Relaxed structures from a DFT study of HNMe2 adsorbed on fluorinated monoclinic ZrO2(-111), with 18.0 F per nm²

They can include metastable forms and reference structures, such as a clean host or a free molecule. Learned potentials proposed many of the starting structures, and made any amorphous part.

A slab (C2F48H7NO48Zr36), relaxed in r2SCAN+rVV10 with the first 48 atoms held:
142
Lattice="11.9703 0 0 -4.9808 11.1149 0 0 0 32" pbc="T T F"
F 9.416 1.998 5.005
F 3.769 5.708 5.004
F -1.879 9.416 5
F 6.556 1.361 5.582
F 0.907 5.067 5.582
F 7.224 8.771 5.582
F 2.499 2.95 5.812
F 8.819 6.657 5.812
F 3.168 10.36 5.813
F -0.054 2.424 5.918
F 6.268 6.127 5.92
F 0.618 9.832 5.919
F 1.662 0.015 6.116
F 7.983 3.722 6.116
F 2.332 7.427 6.116
F 10.669 0.321 6.457
F 5.018 4.027 6.457
F -0.633 7.733 6.457
Zr 9.733 2.516 6.792
Zr 4.082 6.221 6.792
Zr -1.568 9.925 6.79
O 4.276 0.652 6.855
O -1.375 4.358 6.854
O 4.945 8.062 6.856
Zr 6.382 0.217 7.083
Zr 0.731 3.923 7.081
Zr 7.05 7.628 7.082
Zr 3.832 2.529 7.253
Zr -1.818 6.235 7.253
Zr 4.502 9.94 7.253
F 8.421 0.907 7.529
F 2.77 4.612 7.528
F -2.88 8.319 7.529
Zr 0.495 0.382 7.725
Zr 6.815 4.087 7.724
Zr 1.165 7.793 7.724
F 1.828 2.098 7.913
F 8.149 5.802 7.914
F 2.499 9.507 7.915
O 5.924 2.207 7.965
O 0.273 5.912 7.965
O 6.593 9.617 7.966
O -0.662 2.122 8.224
O 5.658 5.827 8.225
O 0.008 9.533 8.225
O 8.57 3.279 8.473
O 2.92 6.984 8.473
O -2.73 10.69 8.473
O 3.854 2.963 9.198
O -1.798 6.675 9.192
O 4.523 10.379 9.216
O 6.668 0.249 9.543
O 1.009 3.944 9.51
O 7.321 7.658 9.527
O 0.222 0.291 9.845
O 6.55 3.993 9.84
O 0.894 7.704 9.839
Zr 5.547 2.028 10.146
Zr -0.086 5.723 10.119
Zr 6.209 9.445 10.175
O 4.242 0.467 10.303
Zr -0.278 2.368 10.331
O -1.404 4.17 10.285
Zr 6.039 6.071 10.325
O 4.92 7.869 10.323
Zr 0.394 9.789 10.339
Zr 8.616 3.547 10.521
O 4.074 5.442 10.545
Zr 2.953 7.236 10.537
Zr -2.693 10.948 10.542
O 9.725 1.739 10.574
O -1.568 9.149 10.575
Zr -2.873 7.588 10.74
Zr 8.459 0.16 10.79
Zr 2.793 3.881 10.758
O 1.785 1.908 11.025
O 8.098 5.609 11.035
O 2.458 9.312 11.037
O 7.329 1.965 11.397
O 1.664 5.656 11.361
O -3.968 9.374 11.376
O 4.498 2.948 11.694
O -1.177 6.618 11.668
O 5.127 10.312 11.758
O -0.246 2.682 12.388
O 6.064 6.307 12.402
O 0.462 10.135 12.395
O 8.965 3.773 12.646
O 3.288 7.421 12.637
O 2.626 0.071 12.68
O 2.395 3.707 12.905
O -3.239 7.39 12.883
F 0.822 7.55 12.934
F 0.15 0.144 12.954
O 3.085 11.103 12.974
Zr 1.497 1.838 13.113
Zr 7.826 5.53 13.145
Zr 2.181 9.226 13.118
F 6.487 3.788 13.165
F -0.092 5.009 13.362
F 6.305 8.681 13.404
F 5.551 1.397 13.47
Zr 7.705 2 13.635
Zr -1.161 7.073 13.611
Zr 4.433 3.383 13.712
Zr 1.956 5.729 13.76
Zr -3.61 9.405 13.754
Zr 5.22 10.769 13.814
O 9.766 1.564 13.95
O -1.501 8.973 13.884
O 4.031 5.298 14.001
Zr -1.396 3.427 14.103
Zr 4.922 7.095 14.068
Zr -0.702 10.841 14.13
F 4.016 9.142 14.251
F 3.23 1.845 14.431
F -2.344 5.563 14.417
F 0.344 2.19 14.751
F 6.689 5.964 14.763
F 1.055 9.629 14.754
F 8.436 3.461 14.95
F 2.714 7.215 14.97
F 6.83 10.332 15.042
F -2.715 10.768 15.046
F 0.183 6.687 15.055
F 7.296 1.138 15.275
F 1.796 4.571 15.27
F -3.645 8.203 15.254
F 5.39 3.209 15.367
F 4.65 0.223 15.916
F -1.072 3.893 15.909
F 5.248 7.69 15.86
N 4.63 10.699 16.247
H 5.364 10.021 16.447
H 3.195 9.156 16.471
H 10.969 1.182 16.556
H 9.246 1.599 16.743
H 2.574 10.798 16.759
C 10.004 0.839 16.925
C 3.419 10.132 16.891
H 10.086 0.682 18.004
H 3.611 10.005 17.96

A slab (C2F48H7NO48Zr36), relaxed in r2SCAN+rVV10 with the first 48 atoms held:
142
Lattice="11.9703 0 0 -4.9808 11.1149 0 0 0 32" pbc="T T F"
F 9.416 1.998 5.005
F 3.769 5.708 5.004
F -1.879 9.416 5
F 6.556 1.361 5.582
F 0.907 5.067 5.582
F 7.224 8.771 5.582
F 2.499 2.95 5.812
F 8.819 6.657 5.812
F 3.168 10.36 5.813
F -0.054 2.424 5.918
F 6.268 6.127 5.92
F 0.618 9.832 5.919
F 1.662 0.015 6.116
F 7.983 3.722 6.116
F 2.332 7.427 6.116
F 10.669 0.321 6.457
F 5.018 4.027 6.457
F -0.633 7.733 6.457
Zr 9.733 2.516 6.792
Zr 4.082 6.221 6.792
Zr -1.568 9.925 6.79
O 4.276 0.652 6.855
O -1.375 4.358 6.854
O 4.945 8.062 6.856
Zr 6.382 0.217 7.083
Zr 0.731 3.923 7.081
Zr 7.05 7.628 7.082
Zr 3.832 2.529 7.253
Zr -1.818 6.235 7.253
Zr 4.502 9.94 7.253
F 8.421 0.907 7.529
F 2.77 4.612 7.528
F -2.88 8.319 7.529
Zr 0.495 0.382 7.725
Zr 6.815 4.087 7.724
Zr 1.165 7.793 7.724
F 1.828 2.098 7.913
F 8.149 5.802 7.914
F 2.499 9.507 7.915
O 5.924 2.207 7.965
O 0.273 5.912 7.965
O 6.593 9.617 7.966
O -0.662 2.122 8.224
O 5.658 5.827 8.225
O 0.008 9.533 8.225
O 8.57 3.279 8.473
O 2.92 6.984 8.473
O -2.73 10.69 8.473
O 3.854 2.963 9.198
O -1.798 6.675 9.192
O 4.523 10.378 9.216
O 6.668 0.249 9.543
O 1.009 3.944 9.509
O 7.321 7.658 9.527
O 0.222 0.291 9.845
O 6.55 3.993 9.84
O 0.895 7.704 9.839
Zr 5.547 2.028 10.146
Zr -0.086 5.723 10.119
Zr 6.209 9.445 10.176
O 4.242 0.467 10.303
Zr -0.278 2.368 10.331
O -1.404 4.17 10.285
Zr 6.039 6.071 10.325
O 4.92 7.869 10.323
Zr 0.394 9.789 10.339
Zr 8.616 3.547 10.522
O 4.074 5.442 10.545
Zr 2.953 7.236 10.537
Zr -2.693 10.948 10.542
O 9.725 1.739 10.574
O -1.568 9.149 10.575
Zr -2.873 7.588 10.74
Zr 8.459 0.16 10.79
Zr 2.793 3.881 10.758
O 1.785 1.908 11.025
O 8.098 5.608 11.035
O 2.458 9.312 11.037
O 7.329 1.965 11.397
O 1.664 5.656 11.36
O -3.968 9.374 11.376
O 4.498 2.948 11.694
O -1.177 6.618 11.668
O 5.127 10.312 11.759
O -0.246 2.681 12.388
O 6.064 6.307 12.402
O 0.462 10.135 12.395
O 8.966 3.772 12.646
O 3.288 7.421 12.638
O 2.626 0.072 12.68
O 2.395 3.707 12.905
O -3.239 7.389 12.883
F 0.822 7.55 12.933
F 0.151 0.143 12.954
O 3.085 11.103 12.975
Zr 1.496 1.838 13.113
Zr 7.827 5.529 13.145
Zr 2.181 9.226 13.118
F 6.486 3.788 13.164
F -0.092 5.009 13.361
F 6.306 8.681 13.405
F 5.551 1.397 13.47
Zr 7.705 2.001 13.636
Zr -1.161 7.073 13.61
Zr 4.433 3.383 13.712
Zr 1.956 5.729 13.761
Zr -3.61 9.405 13.754
Zr 5.22 10.77 13.815
O -1.5 8.973 13.884
O 9.765 1.565 13.952
O 4.031 5.297 14.001
Zr -1.396 3.427 14.102
Zr 4.922 7.095 14.067
Zr -0.702 10.841 14.13
F 4.017 9.142 14.25
F 3.231 1.845 14.431
F -2.343 5.563 14.417
F 0.344 2.19 14.752
F 6.69 5.963 14.763
F 1.055 9.63 14.754
F 8.433 3.464 14.949
F 2.714 7.214 14.97
F 6.83 10.332 15.042
F -2.714 10.768 15.046
F 0.184 6.686 15.054
F 7.296 1.139 15.276
F 1.796 4.571 15.269
F -3.644 8.202 15.255
F 5.392 3.209 15.366
F 4.651 0.223 15.916
F -1.073 3.892 15.908
F 5.247 7.688 15.86
N 4.629 10.698 16.247
H 5.361 10.02 16.447
H 3.195 9.156 16.472
H 10.969 1.18 16.558
H 9.247 1.598 16.745
H 2.573 10.797 16.759
C 10.004 0.837 16.927
C 3.418 10.132 16.892
H 10.086 0.678 18.005
H 3.608 10.003 17.962

A slab (C2F48H7NO48Zr36), relaxed in r2SCAN+rVV10 with the first 48 atoms held:
142
Lattice="11.9703 0 0 -4.9808 11.1149 0 0 0 32" pbc="T T F"
F 9.416 1.998 5.005
F 3.769 5.708 5.004
F -1.879 9.416 5
F 6.556 1.361 5.582
F 0.907 5.067 5.582
F 7.224 8.771 5.582
F 2.499 2.95 5.812
F 8.819 6.657 5.812
F 3.168 10.36 5.813
F -0.054 2.424 5.918
F 6.268 6.127 5.92
F 0.618 9.832 5.919
F 1.662 0.015 6.116
F 7.983 3.722 6.116
F 2.332 7.427 6.116
F 10.669 0.321 6.457
F 5.018 4.027 6.457
F -0.633 7.733 6.457
Zr 9.733 2.516 6.792
Zr 4.082 6.221 6.792
Zr -1.568 9.925 6.79
O 4.276 0.652 6.855
O -1.375 4.358 6.854
O 4.945 8.062 6.856
Zr 6.382 0.217 7.083
Zr 0.731 3.923 7.081
Zr 7.05 7.628 7.082
Zr 3.832 2.529 7.253
Zr -1.818 6.235 7.253
Zr 4.502 9.94 7.253
F 8.421 0.907 7.529
F 2.77 4.612 7.528
F -2.88 8.319 7.529
Zr 0.495 0.382 7.725
Zr 6.815 4.087 7.724
Zr 1.165 7.793 7.724
F 1.828 2.098 7.913
F 8.149 5.802 7.914
F 2.499 9.507 7.915
O 5.924 2.207 7.965
O 0.273 5.912 7.965
O 6.593 9.617 7.966
O -0.662 2.122 8.224
O 5.658 5.827 8.225
O 0.008 9.533 8.225
O 8.57 3.279 8.473
O 2.92 6.984 8.473
O -2.73 10.69 8.473
O 3.852 2.959 9.199
O -1.796 6.675 9.191
O 4.52 10.374 9.22
O 6.67 0.247 9.547
O 1.008 3.948 9.513
O 7.321 7.661 9.528
O 0.221 0.29 9.846
O 6.548 3.987 9.84
O 0.896 7.704 9.84
Zr 5.545 2.025 10.146
Zr -0.086 5.725 10.121
Zr 6.208 9.448 10.182
O 4.246 0.464 10.308
Zr -0.28 2.367 10.329
O -1.404 4.17 10.289
Zr 6.037 6.069 10.32
O 4.922 7.869 10.328
Zr 0.399 9.786 10.347
Zr 8.617 3.543 10.517
O 4.067 5.444 10.536
Zr 2.953 7.242 10.539
Zr -2.691 10.947 10.541
O 9.72 1.738 10.566
O -1.567 9.148 10.575
Zr -2.875 7.589 10.736
Zr 8.461 0.15 10.8
Zr 2.792 3.882 10.758
O 1.782 1.907 11.021
O 8.099 5.608 11.021
O 2.457 9.312 11.052
O 7.326 1.955 11.408
O 1.665 5.662 11.37
O -3.969 9.377 11.382
O 4.496 2.954 11.693
O -1.18 6.619 11.668
O 5.136 10.326 11.767
O -0.251 2.663 12.384
O 6.048 6.262 12.394
O 0.463 10.119 12.408
O 8.95 3.768 12.64
O 3.305 7.444 12.637
O 2.635 0.08 12.666
O 2.386 3.701 12.904
O -3.248 7.38 12.875
F 0.812 7.545 12.943
F 0.158 0.121 13.027
O 3.082 11.086 12.995
Zr 1.497 1.831 13.111
Zr 7.818 5.518 13.13
F 6.476 3.775 13.177
Zr 2.184 9.213 13.152
F -0.102 5.002 13.351
F 6.287 8.632 13.358
F 5.53 1.395 13.464
Zr 7.688 1.993 13.62
Zr -1.179 7.074 13.612
Zr 4.419 3.387 13.713
Zr 1.937 5.729 13.759
Zr -3.641 9.375 13.764
Zr 5.217 10.775 13.844
O 9.753 1.577 13.913
O -1.526 8.975 13.892
O 4.002 5.303 14.004
Zr -1.407 3.43 14.09
Zr 4.918 7.087 14.062
Zr -0.724 10.839 14.118
F 4.031 9.158 14.34
F 3.221 1.845 14.434
F -2.35 5.544 14.409
F 0.341 2.202 14.743
F 6.702 5.959 14.749
F 1.042 9.638 14.77
F 8.414 3.433 14.948
F 2.635 7.262 14.931
F -2.796 10.786 15.017
F 0.136 6.672 15.065
F 6.742 10.179 15.069
F 7.236 1.121 15.27
F 1.763 4.576 15.269
F -3.638 8.155 15.251
F 5.357 3.211 15.376
F 4.577 0.187 15.921
F -1.124 3.828 15.919
F 5.168 7.504 15.901
H 8.874 0.815 16.113
N 9.518 0.035 16.203
H 2.837 9.907 16.426
H 11.222 1.267 16.544
C 3.771 10.118 16.94
H 4.36 9.209 17.019
C 10.634 0.509 17.057
H 6.299 10.786 17.306
H 3.532 10.485 17.942
H 10.233 0.942 17.976

A slab (C2F48H7NO48Zr36), relaxed in r2SCAN+rVV10 with the first 48 atoms held:
142
Lattice="11.9703 0 0 -4.9808 11.1149 0 0 0 32" pbc="T T F"
F 9.416 1.998 5.005
F 3.769 5.708 5.004
F -1.879 9.416 5
F 6.556 1.361 5.582
F 0.907 5.067 5.582
F 7.224 8.771 5.582
F 2.499 2.95 5.812
F 8.819 6.657 5.812
F 3.168 10.36 5.813
F -0.054 2.424 5.918
F 6.268 6.127 5.92
F 0.618 9.832 5.919
F 1.662 0.015 6.116
F 7.983 3.722 6.116
F 2.332 7.427 6.116
F 10.669 0.321 6.457
F 5.018 4.027 6.457
F -0.633 7.733 6.457
Zr 9.733 2.516 6.792
Zr 4.082 6.221 6.792
Zr -1.568 9.925 6.79
O 4.276 0.652 6.855
O -1.375 4.358 6.854
O 4.945 8.062 6.856
Zr 6.382 0.217 7.083
Zr 0.731 3.923 7.081
Zr 7.05 7.628 7.082
Zr 3.832 2.529 7.253
Zr -1.818 6.235 7.253
Zr 4.502 9.94 7.253
F 8.421 0.907 7.529
F 2.77 4.612 7.528
F -2.88 8.319 7.529
Zr 0.495 0.382 7.725
Zr 6.815 4.087 7.724
Zr 1.165 7.793 7.724
F 1.828 2.098 7.913
F 8.149 5.802 7.914
F 2.499 9.507 7.915
O 5.924 2.207 7.965
O 0.273 5.912 7.965
O 6.593 9.617 7.966
O -0.662 2.122 8.224
O 5.658 5.827 8.225
O 0.008 9.533 8.225
O 8.57 3.279 8.473
O 2.92 6.984 8.473
O -2.73 10.69 8.473
O 3.852 2.954 9.202
O -1.794 6.678 9.188
O 4.516 10.375 9.223
O 1.009 3.946 9.515
O 7.318 7.662 9.521
O 6.672 0.246 9.556
O 0.22 0.292 9.844
O 6.551 3.985 9.84
O 0.897 7.705 9.841
Zr -0.088 5.725 10.12
Zr 5.546 2.026 10.152
Zr 6.206 9.449 10.18
O 4.249 0.465 10.317
Zr -0.279 2.365 10.328
O -1.405 4.168 10.288
Zr 6.036 6.069 10.311
O 4.923 7.869 10.326
Zr 0.402 9.787 10.357
Zr 8.619 3.536 10.516
O 4.066 5.444 10.529
Zr 2.952 7.244 10.537
Zr -2.691 10.949 10.542
O 9.72 1.733 10.569
O -1.565 9.151 10.58
Zr -2.876 7.596 10.728
Zr 8.46 0.142 10.813
Zr 2.796 3.88 10.762
O 1.783 1.904 11.025
O 8.103 5.61 11.011
O 2.457 9.31 11.066
O 7.327 1.952 11.421
O 1.665 5.661 11.369
O -3.971 9.383 11.372
O 4.508 2.965 11.699
O -1.193 6.617 11.658
O 5.132 10.315 11.773
O -0.248 2.668 12.384
O 6.049 6.251 12.383
O 0.467 10.12 12.421
O 8.947 3.766 12.641
O 3.309 7.434 12.627
O 2.632 0.077 12.672
O 2.383 3.695 12.902
O -3.251 7.398 12.87
F 0.794 7.552 12.915
F 0.157 0.116 13.024
O 3.079 11.075 13.026
Zr 1.495 1.829 13.117
Zr 7.83 5.525 13.109
F 6.488 3.778 13.239
Zr 2.18 9.195 13.177
F -0.107 5.011 13.325
F 6.308 8.642 13.387
F 5.531 1.408 13.482
Zr 7.708 1.993 13.629
Zr -1.188 7.084 13.602
Zr 4.412 3.396 13.726
Zr 1.923 5.74 13.739
Zr -3.631 9.394 13.772
Zr 5.218 10.773 13.849
O 9.761 1.57 13.896
O -1.523 8.984 13.907
O 3.984 5.316 13.984
Zr 4.929 7.078 14.031
Zr -1.392 3.433 14.086
Zr -0.717 10.849 14.129
F 4.057 9.127 14.338
F 3.218 1.847 14.435
F -2.362 5.558 14.389
F 0.324 2.184 14.749
F 6.741 6.005 14.733
F 1.057 9.677 14.791
F 2.533 7.341 14.874
F 8.488 3.418 14.97
F -2.794 10.803 15.025
F 0.112 6.671 15.054
F 6.741 10.227 15.099
F 7.214 1.185 15.301
F 1.772 4.595 15.256
F -3.644 8.186 15.266
F 5.296 3.247 15.416
F 4.569 0.201 15.933
F -1.015 3.979 15.861
F 5.028 7.287 15.913
H 8.487 0.242 16.129
N 4.471 11.037 16.185
H 9.92 1.97 16.465
H 3.775 9.094 16.675
H 11.272 0.849 16.76
C 10.2 1.003 16.867
H 5.464 9.407 17.096
C 4.467 9.838 17.054
H 9.955 1.015 17.932
H 4.158 10.122 18.063
